Relaxed surfaces of Ru2SnP2 (I4/mmm)

Miller indices refer to the conventional cell with roughly a = 4.0 Å, c = 9.7 Å. A slab's termination, or an adsorbate's site, needn't be the most stable one. Unless it was free, the lattice is the bulk crystal's, which may come from another functional.

A (001) slab (8 P, 8 Ru and 4 Sn atoms), relaxed in RPBE:
20
Lattice="4.1905 0 0 0 8.381 0 0 0 23.6798" pbc="T T F"
Sn 0 0 7.335
P 2.095 2.168 8.382
P 2.095 6.213 8.382
Ru 2.095 0 9.496
Ru 0 2.083 9.546
Ru 0 6.298 9.546
Ru 2.095 4.191 9.604
P 0 0 10.626
P 0 4.191 10.657
Sn 2.095 2.053 11.84
Sn 2.095 6.328 11.84
P 0 4.191 13.023
P 0 0 13.054
Ru 0 2.083 14.134
Ru 2.095 4.191 14.076
Ru 0 6.298 14.134
Ru 2.095 0 14.183
P 2.095 2.168 15.298
P 2.095 6.213 15.298
Sn 0 0 16.345

A (001) slab with CO added as an adsorbate (1 C, 1 O, 16 P, 16 Ru and 8 Sn atoms), relaxed in RPBE with the first 26 atoms held:
42
Lattice="8.381 0 0 0 8.381 0 0 0 23.6798" pbc="T T F"
Sn 0 0 6.085
Sn 4.191 0 6.085
P 2.095 2.168 7.132
P 6.286 2.168 7.132
P 2.095 6.213 7.132
P 6.286 6.213 7.132
Ru 2.095 0 8.246
Ru 6.286 0 8.246
Ru 0 2.083 8.296
Ru 4.191 2.083 8.296
Ru 0 6.298 8.296
Ru 4.191 6.298 8.296
Ru 2.095 4.191 8.354
Ru 6.286 4.191 8.354
P 0 0 9.376
P 4.191 0 9.376
P 0 4.191 9.407
P 4.191 4.191 9.407
Sn 2.095 2.053 10.59
Sn 6.286 2.053 10.59
Sn 2.095 6.328 10.59
Sn 6.286 6.328 10.59
P 0 0 11.804
P 4.191 0 11.804
P 0 4.191 11.773
P 4.191 4.191 11.773
Ru 2.095 4.191 12.822
Ru 6.286 4.191 12.822
Ru 2.095 0.001 12.933
Ru 6.286 0 12.931
Ru 0 2.082 12.879
Ru 4.19 2.082 12.879
Ru 0 6.299 12.879
Ru 4.191 6.299 12.879
P 2.095 2.17 14.048
P 6.286 2.169 14.048
P 2.095 6.212 14.047
P 6.286 6.212 14.048
Sn 4.192 0 15.09
Sn 8.379 0 15.09
O 2.095 4.838 18.178
C 2.095 3.706 18.308

A (001) slab with CO added as an adsorbate (1 C, 1 O, 16 P, 16 Ru and 8 Sn atoms), relaxed in RPBE with the first 26 atoms held:
42
Lattice="8.381 0 0 0 8.381 0 0 0 23.6798" pbc="T T F"
Sn 0 0 6.085
Sn 4.191 0 6.085
P 2.095 2.168 7.132
P 6.286 2.168 7.132
P 2.095 6.213 7.132
P 6.286 6.213 7.132
Ru 2.095 0 8.246
Ru 6.286 0 8.246
Ru 0 2.083 8.296
Ru 4.191 2.083 8.296
Ru 0 6.298 8.296
Ru 4.191 6.298 8.296
Ru 2.095 4.191 8.354
Ru 6.286 4.191 8.354
P 0 0 9.376
P 4.191 0 9.376
P 0 4.191 9.407
P 4.191 4.191 9.407
Sn 2.095 2.053 10.59
Sn 6.286 2.053 10.59
Sn 2.095 6.328 10.59
Sn 6.286 6.328 10.59
P 0 0 11.804
P 4.191 0 11.804
P 0 4.191 11.773
P 4.191 4.191 11.773
Ru 4.19 2.093 12.786
Ru 2.092 4.185 12.838
Ru 6.289 4.186 12.838
Ru 0 6.31 12.838
Ru 4.19 6.308 12.85
Ru 2.097 0.037 12.966
Ru 6.284 0.038 12.965
Ru 0 2.175 13.499
P 2.102 6.212 14.043
P 6.279 6.212 14.043
P 2.33 2.158 14.153
P 6.052 2.158 14.153
C 0 2.986 15.202
Sn 8.38 8.125 15.175
Sn 4.193 8.248 15.157
O 0 3.499 16.246

A (001) slab with CO2H added as an adsorbate (1 C, 1 H, 2 O, 16 P, 16 Ru and 8 Sn atoms), relaxed in RPBE with the first 26 atoms held:
44
Lattice="8.381 0 0 0 8.381 0 0 0 23.6798" pbc="T T F"
Sn 0 0 6.085
Sn 4.191 0 6.085
P 2.095 2.168 7.132
P 6.286 2.168 7.132
P 2.095 6.213 7.132
P 6.286 6.213 7.132
Ru 2.095 0 8.246
Ru 6.286 0 8.246
Ru 0 2.083 8.296
Ru 4.191 2.083 8.296
Ru 0 6.298 8.296
Ru 4.191 6.298 8.296
Ru 2.095 4.191 8.354
Ru 6.286 4.191 8.354
P 0 0 9.376
P 4.191 0 9.376
P 0 4.191 9.407
P 4.191 4.191 9.407
Sn 2.095 2.053 10.59
Sn 6.286 2.053 10.59
Sn 2.095 6.328 10.59
Sn 6.286 6.328 10.59
P 0 0 11.804
P 4.191 0 11.804
P 0 4.191 11.773
P 4.191 4.191 11.773
Ru 2.095 4.208 12.81
Ru 6.286 4.195 12.819
Ru 6.286 0.005 12.867
Ru 4.192 2.087 12.904
Ru 8.38 2.087 12.904
Ru 0.004 6.304 12.856
Ru 4.186 6.304 12.856
Ru 2.095 0.02 13.039
P 2.095 2.194 14.028
P 6.286 6.223 14.013
P 6.286 2.16 14.058
P 2.095 6.203 14.073
Sn 4.297 8.251 15.127
Sn 8.274 8.251 15.127
H 2.095 4.325 15.653
C 2.095 2.425 15.941
O 2.095 3.681 16.409
O 2.095 1.462 16.696
